Relaxed surfaces of Ba2MoO5 (P212121)

Miller indices refer to the conventional cell with roughly a = 7.5 Å, b = 11.4 Å, c = 5.8 Å. A slab's termination, or an adsorbate's site, needn't be the most stable one. Unless it was free, the lattice is the bulk crystal's, which may come from another functional.

A (010) slab (8 Ba, 4 Mo and 20 O atoms), relaxed in r2SCAN:
32
Lattice="5.8074 0 0 0 7.4531 0 0 0 26.3321" pbc="T T F"
Ba 2.954 1.505 8.087
O 5.683 1.738 8.121
O 1.338 6.88 8.926
O 4.402 6.949 9.04
O 2.766 3.789 9.28
Ba 0.051 4.297 9.383
Mo 0.043 0.513 9.527
O 1.32 1.79 10.318
O 4.197 1.883 10.371
Mo 2.942 3.264 11.078
Ba 2.92 6.977 11.301
O 5.741 7.255 11.336
O 1.483 4.277 11.606
O 4.288 4.343 11.606
O 2.805 2.133 12.552
Ba 0.011 2.033 12.729
Ba 5.797 5.76 13.603
O 3.002 5.86 13.78
O 1.519 0.616 14.726
O 4.324 0.55 14.726
Ba 2.887 3.25 15.031
O 0.067 3.528 14.996
Mo 2.865 6.99 15.255
O 4.487 5.516 16.015
O 1.61 5.609 15.961
Mo 5.764 4.24 16.805
Ba 5.757 0.57 16.949
O 3.041 0.062 17.053
O 1.405 3.222 17.292
O 4.469 3.153 17.406
Ba 2.854 5.232 18.245
O 0.124 5.464 18.211

A (110) slab (16 Ba, 8 Mo and 40 O atoms), relaxed in r2SCAN:
64
Lattice="5.8074 0 0 0 13.6281 0 0 0 27.6372" pbc="T T F"
O 1.452 8.839 7.979
O 4.402 8.802 8.151
Ba 2.97 1.867 8.415
O 5.734 1.987 8.413
Mo 0.105 8.945 9.105
Ba 3.003 10.904 9.113
O 1.454 13.414 9.348
O 5.777 10.738 9.401
O 2.868 4.332 9.476
Ba 0.051 4.38 9.528
O 4.38 13.512 9.461
O 5.8 7.034 9.629
Ba 2.952 7.114 9.594
Mo 0.091 0.805 9.868
O 1.415 2.277 10.561
O 4.219 2.403 10.673
O 1.403 9.005 10.734
O 4.233 9.067 10.899
Mo 2.954 3.745 11.331
O 5.799 0.404 11.67
O 1.474 4.755 11.771
O 2.823 11.124 11.759
Ba 2.969 0.157 11.895
O 4.266 4.858 11.853
Ba 0.047 11.205 12.068
Ba 0.062 7.253 12.207
O 2.847 7.423 12.385
Mo 2.959 9.299 12.362
O 2.83 2.709 12.914
Ba 0.047 2.809 13.061
O 1.485 9.465 13.479
O 4.264 9.514 13.587
O 1.361 12.904 14.05
O 4.389 12.954 14.158
Ba 2.951 5.981 14.576
O 5.734 6.081 14.723
O 5.75 1.367 15.252
Mo 0.055 13.119 15.276
Ba 2.965 1.537 15.431
Ba 2.951 11.213 15.569
Ba 0.065 8.633 15.743
O 1.362 3.932 15.785
O 4.378 4.035 15.867
O 5.727 11.295 15.878
O 2.896 8.386 15.967
Mo 0.051 5.045 16.306
O 1.329 13.352 16.738
O 4.307 13.413 16.903
O 1.315 6.387 16.965
O 4.319 6.513 17.076
Mo 2.995 7.986 17.77
Ba 0.048 1.676 18.043
O 2.896 1.756 18.009
Ba 2.954 4.411 18.109
O 5.772 4.459 18.162
O 1.477 8.906 18.176
O 2.874 11.68 18.237
O 4.358 9.005 18.289
Ba 0.099 11.514 18.524
Mo 3.008 13.474 18.532
O 2.83 6.803 19.225
Ba 0.066 6.923 19.222
O 1.499 13.616 19.486
O 4.355 13.579 19.658

A (100) slab (16 Ba, 8 Mo and 40 O atoms), relaxed in r2SCAN:
64
Lattice="5.8074 0 0 0 11.4095 0 0 0 31.9176" pbc="T T F"
O 1.378 1.413 8.041
O 4.32 1.436 8.031
Ba 2.847 10.598 8.182
O 5.763 10.474 8.311
Mo 5.741 0.857 8.919
Ba 2.814 2.484 10.113
O 5.782 2.048 10.304
O 4.241 11.316 10.323
O 1.499 11.299 10.354
O 2.871 9.014 10.459
Ba 5.768 9.095 10.51
O 4.367 4.419 11.518
Mo 2.866 10.605 11.635
O 1.468 4.473 11.739
O 0.099 6.768 11.991
Ba 2.85 6.8 12.035
O 2.887 0.953 12.388
Mo 5.704 4.926 12.565
Ba 5.757 0.873 12.688
O 1.512 9.949 12.7
O 4.268 9.948 12.651
O 0.019 3.488 13.734
Ba 2.858 3.304 13.872
O 4.528 5.718 13.961
O 1.638 5.759 14.251
Ba 5.755 8.113 14.264
O 2.985 7.969 14.476
O 1.349 1.3 15.209
O 4.351 1.269 15.396
Ba 2.932 10.438 15.541
Mo 2.841 6.481 15.583
O 5.656 10.362 15.755
O 3.055 4.657 16.163
Mo 0.062 0.776 16.335
Ba 5.779 4.734 16.376
O 4.36 6.974 16.522
O 1.555 7.005 16.709
O 5.726 2.264 17.442
O 1.266 0.054 17.667
Ba 2.956 2.408 17.654
O 4.183 0.013 17.956
Ba 0.046 9.009 18.046
O 2.885 9.193 18.184
O 1.392 4.244 19.218
Ba 2.954 6.578 19.229
O 4.443 4.243 19.266
Mo 3.007 10.63 19.352
O 0.016 6.658 19.529
Ba 0.054 1.095 19.883
O 2.804 1.063 19.927
O 1.436 10.177 20.179
Mo 0.038 4.901 20.282
O 4.345 10.124 20.399
Ba 2.943 3.39 21.408
O 0.032 3.309 21.458
O 1.404 5.594 21.564
O 4.47 5.611 21.595
O 2.929 7.753 21.614
Ba 0.09 8.188 21.805
Mo 2.97 6.562 22.999
O 2.948 4.769 23.607
Ba 0.056 4.894 23.736
O 1.526 7.118 23.876
O 4.391 7.141 23.887

A (120) slab (24 Ba, 12 Mo and 60 O atoms), relaxed in r2SCAN:
96
Lattice="5.8074 0 0 0 18.7716 0 0 0 29.4913" pbc="T T F"
O 0.136 5.727 8.101
O 3.478 14.821 8.132
Ba 2.858 5.587 8.165
O 2.991 8.207 8.401
Ba 5.761 8.239 8.45
O 1.139 13.58 8.528
Ba 5.655 15.839 9.014
Mo 2.706 13.929 9.468
O 4.379 3.954 9.676
O 1.471 4.082 9.786
Mo 5.748 5.073 9.89
O 2.933 12.15 9.853
Ba 5.64 11.881 9.951
O 1.331 18.105 10.01
O 4.496 6.675 10.053
O 1.61 6.848 10.132
O 4.391 18.096 10.148
Mo 2.846 8.39 10.276
Ba 2.935 1.628 10.434
O 4.368 9.426 10.389
O 1.508 9.565 10.407
O 4.39 14.212 10.543
O 1.735 14.901 10.673
O 5.684 1.626 10.79
Mo 0.043 18.625 11.134
O 0.027 5.232 11.723
Ba 2.881 5.196 12.005
Ba 2.909 16.855 12.007
O 2.996 7.869 12.099
O 5.694 16.982 12.187
Ba 5.78 8.07 12.286
O 1.334 0.374 12.568
Ba 2.862 11.707 12.572
O 0.167 11.841 12.575
O 4.189 0.478 12.673
O 2.772 2.673 12.903
Ba 5.733 14.444 12.905
Ba 0.005 2.877 13.203
O 2.958 14.46 13.259
Mo 2.929 1.1 14.017
O 4.436 9.992 14.079
O 1.436 10.134 14.203
O 1.341 5.191 14.365
O 4.376 5.226 14.439
Mo 5.729 11.18 14.405
O 4.543 12.702 14.64
Ba 0.002 17.9 14.611
O 2.802 18.102 14.581
O 5.706 7.515 14.91
Ba 2.906 7.717 14.88
O 1.639 12.914 14.851
O 1.472 1.619 15.053
O 4.245 1.654 15.126
Mo 2.826 14.437 15.086
O 4.34 15.483 15.288
O 1.532 15.625 15.413
Mo 0.025 5.745 15.475
O 0.055 11.156 16.233
Ba 2.909 3.968 16.289
O 5.675 4.172 16.589
Ba 2.83 11.172 16.586
O 1.285 6.367 16.818
O 4.237 6.471 16.924
O 3.07 13.776 16.916
Ba 5.766 13.909 16.919
Ba 2.876 17.547 17.205
O 2.79 8.635 17.304
O 0.092 17.748 17.393
Ba 5.785 1.649 17.486
Ba 0.005 8.762 17.484
O 2.931 1.613 17.768
Mo 2.946 6.991 18.358
O 2.78 5.219 18.702
O 4.639 10.716 18.818
O 1.486 11.405 18.948
Ba 0.032 5.217 19.057
O 4.412 16.051 19.084
O 1.464 16.19 19.102
Mo 5.75 17.227 19.215
O 1.487 7.52 19.343
O 1.592 0.17 19.438
O 4.513 18.769 19.359
O 4.235 7.512 19.482
Ba 2.736 13.735 19.54
Mo 2.844 1.772 19.601
O 0.029 13.466 19.639
O 4.375 2.763 19.705
O 1.475 2.891 19.816
Mo 5.61 11.688 20.023
Ba 2.752 9.778 20.477
O 4.043 12.037 20.963
Ba 2.857 17.377 21.042
O 0.088 17.409 21.09
Ba 5.762 1.258 21.327
O 3.04 1.118 21.39
O 0.574 10.796 21.36
